Relaxed surfaces of Ba3IrO5 (Immm)

Miller indices refer to the conventional cell with roughly a = 3.9 Å, b = 6.2 Å, c = 12.6 Å. A slab's termination, or an adsorbate's site, needn't be the most stable one. Unless it was free, the lattice is the bulk crystal's, which may come from another functional.

A (001) slab with CO added as an adsorbate (Ba24CIr8O41), relaxed in RPBE with the first 48 atoms held:
74
Lattice="2.1805 9.8527 0 -10.0917 0 0 0 0 27.5704" pbc="T T F"
Ba -1.978 2.463 6.793
Ba -8.996 4.919 6.793
Ba -5.934 7.39 6.793
Ba -2.86 9.845 6.793
O -2.611 0.111 7.856
O -4.411 2.35 7.853
O 0.455 2.573 7.856
O -1.341 4.814 7.853
O -6.567 5.038 7.856
O -8.366 7.276 7.853
O -3.501 7.499 7.856
O -5.297 9.74 7.853
Ba -7.018 2.454 9.205
Ba -3.955 4.922 9.203
Ba -0.882 7.381 9.205
Ba -7.91 9.849 9.203
O -5.048 0.003 9.319
O -1.981 2.467 9.318
O 1.088 4.929 9.319
O -5.937 7.394 9.318
Ir -3.511 1.231 9.391
Ir -0.443 3.694 9.391
Ir -7.467 6.157 9.391
Ir -4.398 8.621 9.391
O -2.58 0.069 10.873
O -4.446 2.393 10.873
O 0.49 2.534 10.873
O -1.376 4.858 10.873
O -6.536 4.995 10.873
O -8.401 7.319 10.873
O -3.465 7.46 10.873
O -5.331 9.784 10.873
Ba -5.046 0 12.068
Ba -1.978 2.463 12.063
Ba 1.09 4.926 12.068
Ba -5.934 7.389 12.063
Ba -8.558 1.231 13.002
Ba -5.489 3.695 13.008
Ba -2.422 6.158 13.002
Ba 0.647 8.621 13.008
O -0.932 1.163 14.198
O -6.092 1.3 14.198
O -7.958 3.624 14.198
O -3.022 3.765 14.198
O -4.887 6.089 14.198
O 0.044 6.227 14.198
O -1.822 8.551 14.198
O -6.977 8.692 14.198
Ir -7.039 2.451 15.69
Ir -3.967 4.917 15.692
Ir -0.903 7.377 15.683
Ir 2.162 9.838 15.693
O -8.574 1.218 15.755
O -5.503 3.684 15.754
O -2.434 6.148 15.757
O 0.628 8.606 15.757
Ba -3.85 0.961 15.872
Ba -0.786 3.425 15.873
Ba -7.805 5.886 15.872
Ba -4.737 8.345 15.873
O -0.907 1.089 17.24
O -6.157 1.342 17.24
O -7.931 3.552 17.24
O -3.091 3.802 17.239
O -4.866 6.014 17.239
O -0.022 6.264 17.222
O -1.799 8.477 17.223
O -7.044 8.731 17.239
Ba -8.559 1.23 18.293
Ba -5.478 3.704 18.294
Ba -2.395 6.178 18.324
Ba 0.631 8.608 18.32
C -0.864 7.355 21.314
O -0.848 7.33 22.477

A (001) slab with H added as an adsorbate (Ba24HIr8O40, net moment 0.9 μB), relaxed in r2SCAN with the first 36 atoms held:
73
Lattice="2.2195 9.6671 0 -9.9193 0 0 0 0 27.4386" pbc="T T F"
Ba -1.925 2.416 6.795
Ba -8.809 4.832 6.786
Ba -5.775 7.25 6.795
Ba -2.739 9.665 6.786
O -2.566 0.1 7.854
O -4.326 2.308 7.853
O 0.476 2.523 7.854
O -1.282 4.732 7.853
O -6.416 4.934 7.854
O -8.176 7.141 7.853
O -3.374 7.357 7.854
O -5.132 9.566 7.853
Ba -6.886 2.418 9.203
Ba -3.851 4.832 9.204
Ba -0.816 7.252 9.203
Ba 2.219 9.666 9.204
O -1.928 2.42 9.311
O -8.806 4.828 9.327
O -5.778 7.254 9.311
O -2.736 9.662 9.327
Ir -3.451 1.201 9.365
Ir -0.399 3.632 9.365
Ir -7.301 6.034 9.365
Ir -4.249 8.466 9.365
O -2.533 0.063 10.825
O -4.355 2.351 10.825
O 0.505 2.482 10.825
O -1.317 4.77 10.825
O -6.383 4.897 10.825
O -8.205 7.184 10.825
O -3.345 7.316 10.825
O -5.167 9.604 10.825
Ba -4.959 0 12.033
Ba -1.926 2.416 12.022
Ba 1.11 4.834 12.033
Ba -5.775 7.25 12.022
Ba -8.441 1.262 12.926
Ba -5.336 3.565 12.913
Ba -2.382 6.089 12.851
Ba 0.734 8.409 12.908
O -0.061 6.027 14.038
O -1.007 1.031 14.129
O -7.668 3.651 14.105
O -2.851 3.793 14.065
O -4.855 5.867 14.086
O -1.594 8.472 14.117
O -6.66 8.631 14.103
O -6.139 1.212 14.162
Ir -3.843 4.809 15.533
O -2.639 6.428 15.463
Ir -0.781 7.194 15.526
Ir -6.927 2.439 15.586
O -5.047 3.185 15.597
Ba -0.598 3.688 15.564
Ba -7.063 6.039 15.588
O 1.067 7.992 15.61
Ir -7.681 9.657 15.562
Ba -3.315 1.032 15.715
O -8.754 1.657 15.735
Ba -4.276 8.619 15.681
O -2.826 3.794 17.01
O -4.83 5.734 17.047
O 0.022 5.908 17.004
O -6.658 8.649 17.018
O -0.996 0.887 17.083
O -6.236 1.242 17.137
O -1.446 8.371 17.067
H -8.406 4.334 17.247
O -7.67 3.698 17.306
Ba -2.401 6.147 18.004
Ba -5.127 3.379 18.089
Ba 0.889 8.171 18.085
Ba -8.552 1.22 18.173

A (001) slab with N added as an adsorbate (Ba24Ir8NO40), relaxed in RPBE with the first 48 atoms held:
73
Lattice="2.1805 9.8527 0 -10.0917 0 0 0 0 27.5704" pbc="T T F"
Ba -1.978 2.463 6.793
Ba -8.996 4.919 6.793
Ba -5.934 7.39 6.793
Ba -2.86 9.845 6.793
O -2.611 0.111 7.856
O -4.411 2.35 7.853
O 0.455 2.573 7.856
O -1.341 4.814 7.853
O -6.567 5.038 7.856
O -8.366 7.276 7.853
O -3.501 7.499 7.856
O -5.297 9.74 7.853
Ba -7.018 2.454 9.205
Ba -3.955 4.922 9.203
Ba -0.882 7.381 9.205
Ba -7.91 9.849 9.203
O -5.048 0.003 9.319
O -1.981 2.467 9.318
O 1.088 4.929 9.319
O -5.937 7.394 9.318
Ir -3.511 1.231 9.391
Ir -0.443 3.694 9.391
Ir -7.467 6.157 9.391
Ir -4.398 8.621 9.391
O -2.58 0.069 10.873
O -4.446 2.393 10.873
O 0.49 2.534 10.873
O -1.376 4.858 10.873
O -6.536 4.995 10.873
O -8.401 7.319 10.873
O -3.465 7.46 10.873
O -5.331 9.784 10.873
Ba -5.046 0 12.068
Ba -1.978 2.463 12.063
Ba 1.09 4.926 12.068
Ba -5.934 7.389 12.063
Ba -8.558 1.231 13.002
Ba -5.489 3.695 13.008
Ba -2.422 6.158 13.002
Ba 0.647 8.621 13.008
O -0.932 1.163 14.198
O -6.092 1.3 14.198
O -7.958 3.624 14.198
O -3.022 3.765 14.198
O -4.887 6.089 14.198
O 0.044 6.227 14.198
O -1.822 8.551 14.198
O -6.977 8.692 14.198
O -8.564 1.246 15.738
Ir -7.025 2.464 15.671
O -5.502 3.705 15.739
Ir -3.954 4.918 15.683
Ir -0.888 7.39 15.691
Ir -7.902 9.85 15.683
Ba -0.382 3.682 15.849
O -2.386 6.106 15.768
Ba -4.52 8.601 15.846
O 0.686 8.58 15.77
Ba -3.452 1.346 15.852
Ba -7.455 6.098 15.851
O -1.912 8.663 17.086
O -0.867 1.112 17.224
O -6.14 1.363 17.184
O -7.928 3.592 17.212
O -3.076 3.734 17.188
O -4.853 6.015 17.224
O -6.935 8.736 17.186
O 0.013 6.269 17.255
Ba -8.519 1.227 18.276
Ba -5.49 3.654 18.277
Ba -2.371 5.99 18.332
Ba 0.807 8.531 18.335
N -1.89 8.65 18.452

A (001) slab with N added as an adsorbate (Ba24Ir8NO40), relaxed in RPBE with the first 48 atoms held:
73
Lattice="2.1805 9.8527 0 -10.0917 0 0 0 0 27.5704" pbc="T T F"
Ba -1.978 2.463 6.793
Ba -8.996 4.919 6.793
Ba -5.934 7.39 6.793
Ba -2.86 9.845 6.793
O -2.611 0.111 7.856
O -4.411 2.35 7.853
O 0.455 2.573 7.856
O -1.341 4.814 7.853
O -6.567 5.038 7.856
O -8.366 7.276 7.853
O -3.501 7.499 7.856
O -5.297 9.74 7.853
Ba -7.018 2.454 9.205
Ba -3.955 4.922 9.203
Ba -0.882 7.381 9.205
Ba -7.91 9.849 9.203
O -5.048 0.003 9.319
O -1.981 2.467 9.318
O 1.088 4.929 9.319
O -5.937 7.394 9.318
Ir -3.511 1.231 9.391
Ir -0.443 3.694 9.391
Ir -7.467 6.157 9.391
Ir -4.398 8.621 9.391
O -2.58 0.069 10.873
O -4.446 2.393 10.873
O 0.49 2.534 10.873
O -1.376 4.858 10.873
O -6.536 4.995 10.873
O -8.401 7.319 10.873
O -3.465 7.46 10.873
O -5.331 9.784 10.873
Ba -5.046 0 12.068
Ba -1.978 2.463 12.063
Ba 1.09 4.926 12.068
Ba -5.934 7.389 12.063
Ba -8.558 1.231 13.002
Ba -5.489 3.695 13.008
Ba -2.422 6.158 13.002
Ba 0.647 8.621 13.008
O -0.932 1.163 14.198
O -6.092 1.3 14.198
O -7.958 3.624 14.198
O -3.022 3.765 14.198
O -4.887 6.089 14.198
O 0.044 6.227 14.198
O -1.822 8.551 14.198
O -6.977 8.692 14.198
Ir -10.072 0.013 15.705
Ir -7.007 2.453 15.687
O -5.728 4.03 15.745
Ir -3.96 4.957 15.683
O -2.288 6.037 15.741
Ir -0.879 7.396 15.671
O 0.569 8.73 15.709
Ba -3.174 1.5 15.819
Ba -0.124 3.937 15.844
Ba -7.253 6.445 15.821
O -8.334 0.961 15.862
Ba -4.19 8.719 15.894
O -5.792 1.51 17.095
O -0.894 1.185 17.159
O -4.775 6.186 17.187
O 0.068 6.313 17.22
O -1.818 8.453 17.188
O -7.948 3.435 17.289
O -3.167 3.828 17.257
O -7.154 8.712 17.295
N -6.21 1.045 18.285
Ba -5.596 3.914 18.294
Ba -2.403 6.126 18.273
Ba 0.538 8.647 18.27
Ba -8.799 1.237 18.465
